Relaxed surfaces of Na3Ca3Ba (P-6m2)

Miller indices refer to the conventional cell with roughly a = 7.0 Å, c = 7.0 Å. A slab's termination, or an adsorbate's site, needn't be the most stable one. Unless it was free, the lattice is the bulk crystal's, which may come from another functional.

A (10-12) slab (4 Ba, 12 Ca and 12 Na atoms), relaxed in r2SCAN with the first 12 atoms held:
28
Lattice="6.9205 0 0 0 14.0558 0 0 0 27.296" pbc="T T F"
Na 1.762 1.294 11.542
Na 5.159 1.294 11.542
Ca 3.46 11.79 11.503
Ca 0 4.822 11.601
Ba 3.46 7.454 12.073
Na 0 12.747 13.136
Ca 3.46 4.047 14.16
Ca 0 6.679 14.633
Na 1.698 10.239 14.672
Na 5.222 10.239 14.672
Ca 3.46 13.767 14.731
Ba 0 2.343 15.203
Ca 3.46 0.318 8.331
Ca 0 2.606 8.407
Na 1.658 6.5 8.51
Na 5.263 6.5 8.51
Ca 3.46 9.889 8.544
Ba 0 12.463 9.013
Na 3.46 3.852 9.952
Ca 0 9.139 11.112
Na 3.46 7.639 16.279
Ca 0 12.917 16.934
Ca 3.46 1.629 17.685
Na 1.685 5.067 17.793
Na 5.235 5.067 17.793
Ca 0 8.885 17.801
Ba 3.46 11.361 18.318
Na 0 1.866 19.272

A (10-12) slab (4 Ba, 12 Ca and 12 Na atoms), relaxed in r2SCAN with the first 12 atoms held:
28
Lattice="6.9205 0 0 0 14.0558 0 0 0 27.2577" pbc="T T F"
Ca 3.46 0.213 12.054
Ca 0 2.845 12.527
Na 1.698 6.405 12.566
Na 5.222 6.405 12.566
Ca 3.46 9.933 12.625
Ba 0 12.565 13.098
Na 3.46 3.802 14.16
Ca 0 9.158 15.184
Na 1.762 1.294 15.696
Na 5.159 1.294 15.696
Ca 3.46 11.79 15.657
Ca 0 4.822 15.755
Na 3.46 0.253 7.946
Ca 0 5.466 9.331
Ca 3.46 7.763 9.433
Ca 0 1.003 9.479
Na 1.781 11.556 9.533
Na 5.139 11.556 9.533
Ba 3.46 3.616 10.101
Na 0 8.948 11.025
Ba 3.46 7.469 16.151
Na 0 12.744 17.254
Ca 3.46 4.029 18.003
Ca 0 6.712 18.728
Na 1.763 10.21 18.757
Na 5.158 10.21 18.757
Ca 3.46 13.985 18.801
Ba 0 2.336 19.274

A (10-13) slab (5 Ba, 15 Ca and 15 Na atoms), relaxed in r2SCAN with the first 12 atoms held:
35
Lattice="6.9205 0 0 3.4602 19.4207 0 0 0 26.5142" pbc="T T F"
Na 6.92 8.289 11.319
Ba 3.46 17.109 11.683
Ca 6.92 2.059 11.818
Na 1.698 5.566 12.431
Na 5.222 5.566 12.431
Ca 3.46 9.039 13.057
Ca 3.46 13.41 13.193
Na 3.46 2.741 13.584
Ba 6.92 11.56 13.948
Ca 6.92 15.931 14.083
Na 1.762 0.017 14.696
Na 5.159 0.017 14.696
Na 5.243 16.981 8.102
Na 8.598 16.981 8.102
Ca 6.92 0.795 8.559
Ca 6.92 5.121 9.093
Na 3.46 14.016 9.127
Ba 3.46 3.136 9.476
Ca 3.46 7.362 9.54
Na 5.15 11.088 10.28
Na 8.691 11.088 10.28
Ca 6.92 14.596 10.737
Ca 6.92 18.964 11.057
Ca 6.92 7.752 15.132
Ca 6.92 3.553 15.323
Na 3.46 16.591 15.851
Ba 3.46 6.226 16.249
Ca 3.46 10.498 16.306
Na 5.246 13.825 16.969
Na 8.595 13.825 16.969
Ca 3.46 2.445 17.377
Ca 6.92 17.64 17.558
Na 6.92 10.032 17.999
Ba 6.92 0.559 18.389
Ca 6.92 5.051 18.492

A (10-11) slab (3 Ba, 9 Ca and 9 Na atoms), relaxed in r2SCAN with the first 7 atoms held:
21
Lattice="6.9205 0 0 3.4602 9.4766 0 0 0 28.6175" pbc="T T F"
Na 1.762 3.803 12.543
Na 5.159 3.803 12.543
Ca 3.46 0.43 13.681
Ca 3.46 7.266 14.104
Na 6.92 1.873 14.906
Ba 6.92 6.002 15.652
Ca 3.46 3.362 16.075
Na 5.226 7.983 7.982
Na 8.615 7.983 7.982
Ca 6.92 3.919 9.038
Ca 3.46 1.706 9.696
Na 3.46 5.676 10.091
Ba 6.92 0.314 11.156
Ca 6.92 7.121 11.335
Na 5.208 9.445 17.201
Na 8.633 9.445 17.201
Ca 3.46 6.163 18.302
Ca 6.92 3.351 18.469
Na 6.92 7.284 19.866
Ba 3.46 2.273 20.27
Ca 3.46 9.373 20.524

A (11-23) slab (12 Ba, 36 Ca and 36 Na atoms), relaxed in r2SCAN with the first 30 atoms held:
84
Lattice="14.0558 0 0 3.8338 21.6847 0 0 0 27.7871" pbc="T T F"
Na 6.374 3.045 11.896
Na 15.318 13.887 11.896
Ca 2.845 1.341 12.348
Ca 11.79 12.184 12.348
Ca 12.565 1.506 12.895
Na 3.865 5.115 12.876
Ba 9.158 8.734 12.895
Na 15.318 10.514 12.913
Ca 7.454 12.348 12.895
Na 12.81 15.957 12.876
Ba 4.047 19.577 12.895
Na 10.207 21.356 12.913
Ca 4.822 8.899 13.441
Ca 13.767 19.741 13.441
Na 15.318 7.262 13.894
Na 10.207 18.104 13.894
Ca 11.79 5.558 14.346
Ca 6.679 16.4 14.346
Ba 9.158 2.108 14.892
Na 1.263 3.888 14.911
Ca 7.454 5.723 14.892
Na 12.81 9.331 14.874
Ba 4.047 12.951 14.892
Na 10.207 14.73 14.911
Ca 16.399 16.565 14.892
Na 7.699 20.173 14.874
Ca 4.822 2.273 15.439
Ca 13.767 13.116 15.439
Na 1.263 0.636 15.891
Na 10.207 11.478 15.891
Na 8.707 17.466 7.901
Ca 7.706 3.716 8.47
Ca 16.595 14.644 8.461
Na 6.458 13.606 8.662
Na 11.449 2.403 8.783
Na 4.729 18.126 8.816
Ba 5.335 0.17 8.937
Na 9.654 7.352 8.905
Ba 14.294 11.129 8.987
Ca 12.57 14.791 9.235
Ca 3.773 3.878 9.31
Ca 0.965 0.467 9.473
Ca 9.875 11.41 9.473
Na 6.47 9.728 9.829
Na 15.412 20.481 9.824
Ca 2.692 7.83 10.342
Ca 11.581 18.635 10.304
Na 6.441 6.41 10.848
Na 3.968 11.782 10.806
Na 9.032 0.857 10.859
Ba 14.196 4.528 10.918
Na 15.372 17.238 10.867
Ca 12.626 8.248 11.221
Ba 9.131 15.356 11.151
Ca 7.532 19.037 11.209
Ca 4.787 15.509 11.448
Ca 9.886 4.632 11.461
Ca 6.711 9.771 16.344
Ca 15.694 20.635 16.328
Ba 4.057 6.339 16.635
Ca 2.248 9.92 16.58
Ca 11.162 20.806 16.562
Na 12.696 2.755 16.935
Na 7.569 13.539 16.939
Ba 13.041 17.236 16.881
Na 5.065 18.886 16.925
Na 10.138 8.041 16.97
Ca 8.867 17.357 17.441
Ca 14.031 6.543 17.482
Na 5.043 15.612 17.949
Na 10.113 4.814 17.959
Ca 6.641 3.254 18.309
Ca 15.64 14.017 18.315
Ca 2.313 3.323 18.549
Ca 11.218 14.016 18.477
Ba 13.084 10.452 18.849
Ba 7.886 21.349 18.802
Na 9.907 0.852 18.878
Na 4.738 11.503 18.974
Na 16.416 18.043 19.033
Na 7.123 7.252 19.107
Ca 13.937 0.116 19.318
Ca 8.835 10.886 19.33
Na 2.715 8.019 19.887
